Relaxed structures from a DFT study of SiH2F2 adsorbed on Ni-terminated δ-Ni2Si(100) (axes b < a < c)

They can include metastable forms and reference structures, such as a clean host or a free molecule. Learned potentials proposed many of the starting structures, and made any amorphous part.

A slab (F2H2Ni48Si25), relaxed in rev-vdW-DF2 with the first 32 atoms held:
77
Lattice="10.2355 0 0 -0.551 10.2207 0 0 0 22.5" pbc="T T F"
Ni 0.311 1.679 6
Ni 7.85 4.234 6
Ni 5.154 6.789 6
Ni 2.457 9.344 6
Ni 4.737 0.949 6.646
Ni 2.041 3.504 6.646
Ni 9.58 6.059 6.646
Ni 6.883 8.614 6.646
Si 9.008 0.055 6.872
Si 6.311 2.61 6.872
Si 3.615 5.165 6.872
Si 0.918 7.72 6.872
Si 2.542 1.332 7.232
Si -0.155 3.887 7.232
Si 7.384 6.443 7.232
Si 4.687 8.998 7.232
Ni 8.507 2.226 7.459
Ni 5.81 4.782 7.459
Ni 3.114 7.337 7.459
Ni 0.417 9.892 7.459
Ni 6.777 0.401 8.104
Ni 4.081 2.956 8.104
Ni 1.384 5.511 8.104
Ni 8.923 8.067 8.104
Ni 0.762 2.154 8.508
Ni 8.3 4.709 8.508
Ni 5.604 7.264 8.508
Ni 2.907 9.819 8.508
Ni 9.268 0.329 9.154
Ni 6.571 2.884 9.154
Ni 3.874 5.439 9.154
Ni 1.178 7.994 9.154
Si 4.989 1.215 9.241
Si 9.84 6.334 9.342
Si 2.295 3.785 9.357
Si 7.149 8.883 9.357
Si 8.738 2.458 9.787
Si 6.029 5.025 9.787
Si 3.337 7.565 9.796
Si 0.632 10.127 9.796
Ni 2.767 1.577 9.9
Ni 0.08 4.138 9.928
Ni 7.621 6.69 9.928
Ni 4.92 9.236 9.9
Ni 1.798 5.95 10.545
Ni 9.338 8.503 10.545
Ni 7.215 0.799 10.573
Ni 4.455 3.415 10.573
Ni 0.365 1.74 11.034
Ni 7.898 4.285 11.037
Ni 5.211 6.845 11.034
Ni 2.455 9.343 11.082
Ni 4.703 0.913 11.421
Ni 2.047 3.459 11.6
Ni 9.571 6.049 11.571
Ni 6.838 8.618 11.6
Si 6.307 2.604 11.932
Si 2.539 1.282 12.217
Ni 8.515 2.199 12.223
Ni 5.784 4.787 12.224
Ni 3.114 7.258 12.236
Si 4.636 8.993 12.217
Ni 0.337 9.889 12.236
Si -0.158 3.881 12.255
Si 7.378 6.439 12.255
Si 0.875 7.676 12.269
Si 3.545 5.022 12.357
Si 8.316 10.197 12.36
Ni 1.344 5.484 12.902
Ni 8.897 8.025 12.903
Ni 6.591 0.492 12.957
Ni 4.182 2.776 12.958
H 6.659 0.387 14.478
Si 5.323 1.566 14.549
H 4.074 2.836 14.479
F 4.384 0.575 15.401
F 6.152 2.442 15.613

A slab (F2H2Ni48Si25), relaxed in rev-vdW-DF2 with the first 32 atoms held:
77
Lattice="10.2355 0 0 -0.551 10.2207 0 0 0 22.5" pbc="T T F"
Ni 0.311 1.679 6
Ni 7.85 4.234 6
Ni 5.154 6.789 6
Ni 2.457 9.344 6
Ni 4.737 0.949 6.646
Ni 2.041 3.504 6.646
Ni 9.58 6.059 6.646
Ni 6.883 8.614 6.646
Si 9.008 0.055 6.872
Si 6.311 2.61 6.872
Si 3.615 5.165 6.872
Si 0.918 7.72 6.872
Si 2.542 1.332 7.232
Si -0.155 3.887 7.232
Si 7.384 6.443 7.232
Si 4.687 8.998 7.232
Ni 8.507 2.226 7.459
Ni 5.81 4.782 7.459
Ni 3.114 7.337 7.459
Ni 0.417 9.892 7.459
Ni 6.777 0.401 8.104
Ni 4.081 2.956 8.104
Ni 1.384 5.511 8.104
Ni 8.923 8.067 8.104
Ni 0.762 2.154 8.508
Ni 8.3 4.709 8.508
Ni 5.604 7.264 8.508
Ni 2.907 9.819 8.508
Ni 9.268 0.329 9.154
Ni 6.571 2.884 9.154
Ni 3.874 5.439 9.154
Ni 1.178 7.994 9.154
Si 7.135 8.88 9.242
Si 2.301 3.779 9.341
Si 4.991 1.23 9.358
Si 9.846 6.328 9.358
Si 8.725 2.47 9.787
Si 6.034 5.009 9.796
Si 3.329 7.572 9.796
Si 0.648 10.123 9.787
Ni 2.776 1.582 9.928
Ni 0.082 4.134 9.928
Ni 7.616 6.681 9.9
Ni 4.913 9.242 9.9
Ni 4.494 3.395 10.545
Ni 1.8 5.947 10.545
Ni 7.151 0.859 10.574
Ni 9.361 8.464 10.574
Ni 0.36 1.73 11.037
Ni 7.909 4.292 11.034
Ni 2.511 9.406 11.034
Ni 5.15 6.786 11.083
Ni 6.849 8.579 11.423
Ni 4.743 0.904 11.601
Ni 2.033 3.496 11.57
Ni 9.534 6.062 11.601
Si 9.003 0.05 11.932
Ni 8.479 2.234 12.222
Ni 5.813 4.7 12.237
Si 7.333 6.437 12.217
Ni 3.032 7.335 12.237
Si 4.684 8.946 12.217
Ni 0.426 9.864 12.222
Si 2.537 1.328 12.255
Si -0.159 3.882 12.255
Si 3.574 5.122 12.269
Si 6.239 2.463 12.364
Si 0.775 7.641 12.364
Ni 4.039 2.929 12.904
Ni 1.359 5.469 12.904
Ni 6.878 0.22 12.959
Ni 8.737 8.158 12.959
H 6.771 0.288 14.478
H 8.81 8.055 14.478
Si 7.473 9.237 14.552
F 6.537 8.25 15.413
F 8.307 10.118 15.608

A slab (F2H2Ni48Si25), relaxed in rev-vdW-DF2 with the first 32 atoms held:
77
Lattice="10.2355 0 0 -0.551 10.2207 0 0 0 22.5" pbc="T T F"
Ni 0.311 1.679 6
Ni 7.85 4.234 6
Ni 5.154 6.789 6
Ni 2.457 9.344 6
Ni 4.737 0.949 6.646
Ni 2.041 3.504 6.646
Ni 9.58 6.059 6.646
Ni 6.883 8.614 6.646
Si 9.008 0.055 6.872
Si 6.311 2.61 6.872
Si 3.615 5.165 6.872
Si 0.918 7.72 6.872
Si 2.542 1.332 7.232
Si -0.155 3.887 7.232
Si 7.384 6.443 7.232
Si 4.687 8.998 7.232
Ni 8.507 2.226 7.459
Ni 5.81 4.782 7.459
Ni 3.114 7.337 7.459
Ni 0.417 9.892 7.459
Ni 6.777 0.401 8.104
Ni 4.081 2.956 8.104
Ni 1.384 5.511 8.104
Ni 8.923 8.067 8.104
Ni 0.762 2.154 8.508
Ni 8.3 4.709 8.508
Ni 5.604 7.264 8.508
Ni 2.907 9.819 8.508
Ni 9.268 0.329 9.154
Ni 6.571 2.884 9.154
Ni 3.874 5.439 9.154
Ni 1.178 7.994 9.154
Si 4.993 1.229 9.319
Si 7.148 8.884 9.317
Si 2.296 3.783 9.357
Si 9.844 6.329 9.357
Si 8.752 2.485 9.715
Si 6.04 5.019 9.791
Si 3.347 7.583 9.789
Si 0.642 10.134 9.792
Ni 2.766 1.577 9.927
Ni 0.081 4.136 9.943
Ni 7.617 6.68 9.927
Ni 4.943 9.268 9.908
Ni 4.467 3.414 10.53
Ni 1.806 5.956 10.538
Ni 9.36 8.476 10.531
Ni 7.278 0.93 10.661
Ni 5.191 6.84 11.047
Ni 2.506 9.384 11.046
Ni 0.234 1.708 11.068
Ni 7.883 4.158 11.067
Ni 4.731 0.921 11.54
Ni 6.856 8.608 11.538
Ni 1.996 3.444 11.587
Ni 9.521 6.011 11.587
Si 6.254 2.553 12.128
Si 8.404 10.216 12.129
Ni 5.77 4.763 12.201
Ni 3.08 7.302 12.224
Si 4.669 8.976 12.229
Ni 0.401 9.851 12.201
Si 2.531 1.299 12.257
Si -0.19 3.85 12.27
Si 3.526 5.078 12.279
Si 7.35 6.431 12.256
Si 0.835 7.626 12.278
Ni 8.492 2.212 12.676
Ni 4.061 2.899 12.879
Ni 1.332 5.457 12.887
Ni 8.866 8.045 12.878
Ni 6.732 0.353 13.007
H 8.915 2.658 14.097
H 6.563 0.173 14.552
Si 7.749 1.428 14.667
F 8.786 0.669 15.627
F 6.935 2.424 15.624

A slab (F2H2Ni48Si25), relaxed in rev-vdW-DF2 with the first 32 atoms held:
77
Lattice="10.2355 0 0 -0.551 10.2207 0 0 0 22.5" pbc="T T F"
Ni 0.311 1.679 6
Ni 7.85 4.234 6
Ni 5.154 6.789 6
Ni 2.457 9.344 6
Ni 4.737 0.949 6.646
Ni 2.041 3.504 6.646
Ni 9.58 6.059 6.646
Ni 6.883 8.614 6.646
Si 9.008 0.055 6.872
Si 6.311 2.61 6.872
Si 3.615 5.165 6.872
Si 0.918 7.72 6.872
Si 2.542 1.332 7.232
Si -0.155 3.887 7.232
Si 7.384 6.443 7.232
Si 4.687 8.998 7.232
Ni 8.507 2.226 7.459
Ni 5.81 4.782 7.459
Ni 3.114 7.337 7.459
Ni 0.417 9.892 7.459
Ni 6.777 0.401 8.104
Ni 4.081 2.956 8.104
Ni 1.384 5.511 8.104
Ni 8.923 8.067 8.104
Ni 0.762 2.154 8.508
Ni 8.3 4.709 8.508
Ni 5.604 7.264 8.508
Ni 2.907 9.819 8.508
Ni 9.268 0.329 9.154
Ni 6.571 2.884 9.154
Ni 3.874 5.439 9.154
Ni 1.178 7.994 9.154
Si 9.832 6.325 9.242
Si 4.998 1.224 9.341
Si 2.307 3.773 9.358
Si 7.137 8.895 9.358
Si 8.731 2.454 9.796
Si 6.026 5.017 9.796
Si 3.345 7.568 9.787
Si 0.636 10.135 9.787
Ni 2.779 1.579 9.928
Ni 0.077 4.126 9.901
Ni 7.61 6.687 9.901
Ni 4.921 9.248 9.928
Ni 7.191 0.84 10.545
Ni 4.497 3.393 10.545
Ni 1.822 5.909 10.573
Ni 9.297 8.525 10.573
Ni 0.371 1.737 11.034
Ni 5.208 6.851 11.034
Ni 2.506 9.396 11.037
Ni 7.848 4.231 11.083
Ni 9.546 6.024 11.424
Ni 4.73 0.941 11.571
Ni 1.996 3.508 11.602
Ni 6.889 8.57 11.602
Si 0.914 7.715 11.932
Ni 8.509 2.146 12.237
Si -0.205 3.882 12.217
Ni 5.73 4.78 12.237
Si 7.381 6.392 12.218
Ni 3.123 7.309 12.222
Ni 0.389 9.899 12.222
Si 2.538 1.328 12.255
Si 6.271 2.567 12.269
Si 4.683 8.994 12.255
Si 3.473 5.086 12.363
Si 8.386 10.13 12.364
Ni 6.737 0.374 12.904
Ni 4.056 2.914 12.904
Ni 1.199 5.603 12.958
Ni 9.025 7.886 12.959
H 1.272 5.501 14.478
H 8.919 7.954 14.478
Si -0.062 6.686 14.552
F 9.241 5.701 15.418
F 0.776 7.57 15.603

A slab (F2H2Ni48Si25), relaxed in rev-vdW-DF2 with the first 32 atoms held:
77
Lattice="10.2355 0 0 -0.551 10.2207 0 0 0 22.5" pbc="T T F"
Ni 0.311 1.679 6
Ni 7.85 4.234 6
Ni 5.154 6.789 6
Ni 2.457 9.344 6
Ni 4.737 0.949 6.646
Ni 2.041 3.504 6.646
Ni 9.58 6.059 6.646
Ni 6.883 8.614 6.646
Si 9.008 0.055 6.872
Si 6.311 2.61 6.872
Si 3.615 5.165 6.872
Si 0.918 7.72 6.872
Si 2.542 1.332 7.232
Si -0.155 3.887 7.232
Si 7.384 6.443 7.232
Si 4.687 8.998 7.232
Ni 8.507 2.226 7.459
Ni 5.81 4.782 7.459
Ni 3.114 7.337 7.459
Ni 0.417 9.892 7.459
Ni 6.777 0.401 8.104
Ni 4.081 2.956 8.104
Ni 1.384 5.511 8.104
Ni 8.923 8.067 8.104
Ni 0.762 2.154 8.508
Ni 8.3 4.709 8.508
Ni 5.604 7.264 8.508
Ni 2.907 9.819 8.508
Ni 9.268 0.329 9.154
Ni 6.571 2.884 9.154
Ni 3.874 5.439 9.154
Ni 1.178 7.994 9.154
Si 4.99 1.215 9.242
Si 9.84 6.334 9.341
Si 2.295 3.785 9.358
Si 7.15 8.883 9.358
Si 8.738 2.457 9.787
Si 6.029 5.024 9.787
Si 3.337 7.564 9.797
Si 0.632 10.127 9.797
Ni 2.767 1.577 9.9
Ni 0.079 4.138 9.928
Ni 7.621 6.689 9.928
Ni 4.919 9.236 9.9
Ni 1.797 5.95 10.545
Ni 9.338 8.502 10.545
Ni 7.215 0.799 10.574
Ni 4.454 3.415 10.574
Ni 0.366 1.742 11.034
Ni 7.898 4.285 11.037
Ni 5.213 6.847 11.034
Ni 2.453 9.341 11.083
Ni 4.703 0.913 11.423
Ni 2.046 3.459 11.602
Ni 9.572 6.051 11.57
Ni 6.838 8.617 11.602
Si 6.307 2.605 11.932
Si 2.538 1.28 12.216
Ni 8.516 2.198 12.222
Ni 5.782 4.789 12.222
Ni 3.116 7.254 12.237
Si 4.636 8.991 12.216
Ni 0.335 9.89 12.237
Si -0.16 3.883 12.255
Si 7.38 6.437 12.255
Si 0.878 7.677 12.269
Si 3.543 5.017 12.366
Si 8.313 10.195 12.366
Ni 1.343 5.485 12.904
Ni 8.898 8.024 12.904
Ni 6.59 0.493 12.959
Ni 4.183 2.774 12.958
H 6.665 0.39 14.478
H 4.074 2.842 14.478
Si 5.326 1.57 14.553
F 4.391 0.582 15.412
F 6.159 2.451 15.611
